Relaxed surfaces of TeSe2Sr3 (Immm)

Miller indices refer to the conventional cell with roughly a = 4.5 Å, b = 13.5 Å, c = 6.4 Å. A slab's termination, or an adsorbate's site, needn't be the most stable one. Unless it was free, the lattice is the bulk crystal's, which may come from another functional.

A (001) slab (10 Se, 15 Sr and 5 Te atoms), relaxed in r2SCAN+rVV10:
30
Lattice="4.5044 0 0 0 13.5541 0 0 0 28.2159" pbc="T T F"
Te 0 0 7.519
Sr 2.252 6.777 7.733
Sr 2.252 2.402 7.824
Se 0 4.564 7.76
Se 0 8.99 7.76
Sr 2.252 11.152 7.824
Sr 0 0 10.839
Se 2.252 2.232 10.919
Sr 0 4.395 10.919
Te 2.252 6.777 10.915
Sr 0 9.159 10.919
Se 2.252 11.322 10.919
Te 0 0 14.108
Sr 2.252 2.385 14.108
Se 0 4.536 14.108
Sr 2.252 6.777 14.108
Se 0 9.018 14.108
Sr 2.252 11.169 14.108
Se 2.252 2.232 17.297
Sr 0 4.395 17.297
Te 2.252 6.777 17.301
Sr 0 9.159 17.297
Se 2.252 11.322 17.297
Sr 0 0 17.377
Sr 2.252 2.402 20.392
Sr 2.252 11.152 20.392
Se 0 4.564 20.456
Sr 2.252 6.777 20.483
Se 0 8.99 20.456
Te 0 0 20.696

A (130) slab (10 Se, 15 Sr and 5 Te atoms), relaxed in r2SCAN+rVV10:
30
Lattice="6.408 0 0 -3.204 9.5697 0 0 0 28.354" pbc="T T F"
Te 0 6.374 7.591
Sr 0 3.066 7.787
Se 3.204 9.538 7.822
Sr 3.204 0.09 7.934
Se 3.204 3.167 7.85
Sr 3.204 6.335 7.91
Sr 3.204 9.469 10.893
Te 0 3.193 11.013
Sr 3.204 3.162 10.997
Se 3.204 6.35 10.977
Sr 0 6.469 11.013
Se 0 9.564 11.003
Sr 3.204 6.275 14.069
Te 0 0 14.177
Sr 3.204 0 14.177
Se 3.204 3.171 14.198
Se 0 6.398 14.156
Sr 0 3.295 14.285
Sr 3.204 3.1 17.341
Te 3.204 6.377 17.341
Se 3.204 0.005 17.351
Se 0 3.22 17.377
Sr 0 6.407 17.357
Sr 0 0.101 17.461
Sr 0 3.235 20.444
Sr 0 9.479 20.42
Se 0 0.031 20.532
Se 0 6.403 20.504
Sr 3.204 6.504 20.567
Te 3.204 3.196 20.763
